Relaxed structures: Ir(001) on CaO(001) (rock salt structure)

The metal film is strained to fit the substrate, and the learned potential PET-MAD placed it. DFT then relaxed the substrate's upper half and the film's two nearest planes, with the rest of the film rigid.

The strained film alone (32 Ir atoms), relaxed in r2SCAN+rVV10:
32
Lattice="3.3798 6.7596 0 -6.7596 3.3798 0 0 0 26.7086" pbc="T T F"
Ir -1.492 1.249 15.284
Ir -2.926 3.567 15.291
Ir -0.186 3.835 15.291
Ir -5.509 4.868 15.281
Ir 2.132 5.267 15.285
Ir -3.194 6.312 15.288
Ir -0.448 6.577 15.288
Ir -1.889 8.89 15.282
Ir -0.001 0 17.208
Ir -3.378 1.692 17.207
Ir 1.692 3.382 17.207
Ir -1.691 5.072 17.206
Ir -0.846 2.538 17.389
Ir -4.225 4.229 17.387
Ir 0.842 5.913 17.39
Ir -2.53 7.605 17.387
Ir -1.689 0.847 19.223
Ir 0.845 1.692 19.223
Ir -5.069 2.537 19.223
Ir -2.534 3.382 19.223
Ir 0 4.227 19.223
Ir 2.535 5.072 19.223
Ir -3.379 5.917 19.223
Ir -0.845 6.762 19.223
Ir 0 0.002 21.14
Ir -3.379 1.692 21.14
Ir -0.845 2.537 21.14
Ir 1.69 3.382 21.14
Ir -4.224 4.227 21.14
Ir -1.69 5.072 21.14
Ir 0.845 5.917 21.14
Ir -2.534 7.607 21.14

The substrate's slab alone (20 Ca and 20 O atoms), relaxed in r2SCAN+rVV10:
40
Lattice="3.3798 6.7596 0 -6.7596 3.3798 0 0 0 26.7086" pbc="T T F"
O 0 -0.001 5.522
Ca -1.69 1.689 5.5
O -3.38 3.379 5.522
O 0 3.379 5.522
Ca -5.07 5.069 5.5
Ca -1.69 5.069 5.5
Ca 1.69 5.069 5.5
O -3.38 6.759 5.522
O 0 6.759 5.522
Ca -1.69 8.449 5.5
Ca 0 0 7.859
O -1.69 1.69 7.859
Ca -3.38 3.38 7.859
Ca 0 3.38 7.859
O -5.07 5.07 7.859
O -1.69 5.07 7.859
O 1.69 5.07 7.859
Ca -3.38 6.76 7.859
Ca 0 6.76 7.859
O -1.69 8.45 7.859
O 0 0 10.268
Ca -1.69 1.69 10.257
O -3.38 3.38 10.268
O 0 3.38 10.268
Ca -5.07 5.07 10.257
Ca -1.69 5.07 10.257
Ca 1.69 5.07 10.257
O -3.38 6.759 10.268
O 0 6.759 10.268
Ca -1.69 8.449 10.257
Ca 0 0 12.62
O -1.69 1.69 12.596
Ca -3.38 3.38 12.62
Ca 0 3.38 12.62
O -5.07 5.069 12.596
O -1.69 5.069 12.596
O 1.69 5.069 12.596
Ca -3.38 6.759 12.62
Ca 0 6.759 12.62
O -1.69 8.449 12.596

The strained film alone (32 Ir atoms), relaxed in r2SCAN+rVV10:
32
Lattice="3.3798 6.7596 0 -6.7596 3.3798 0 0 0 26.7086" pbc="T T F"
Ir -2.416 3.296 14.806
Ir 0.119 4.141 14.806
Ir -5.795 4.986 14.806
Ir -3.261 5.831 14.806
Ir -0.726 6.676 14.806
Ir 1.809 7.521 14.806
Ir -4.105 8.365 14.806
Ir -1.571 9.21 14.806
Ir -0.725 2.451 16.663
Ir -4.105 4.141 16.663
Ir -1.57 4.986 16.663
Ir 0.965 5.831 16.663
Ir -4.95 6.675 16.663
Ir -2.415 7.52 16.663
Ir 0.12 8.365 16.663
Ir -3.26 10.055 16.663
Ir -2.415 3.296 18.622
Ir 0.12 4.141 18.622
Ir -5.794 4.986 18.622
Ir -3.26 5.831 18.622
Ir -0.725 6.676 18.622
Ir 1.81 7.521 18.622
Ir -4.105 8.366 18.622
Ir -1.57 9.211 18.622
Ir -0.725 2.451 20.539
Ir -4.105 4.141 20.539
Ir -1.57 4.986 20.539
Ir 0.965 5.831 20.539
Ir -4.95 6.676 20.539
Ir -2.415 7.521 20.539
Ir 0.12 8.366 20.539
Ir -3.26 10.056 20.539
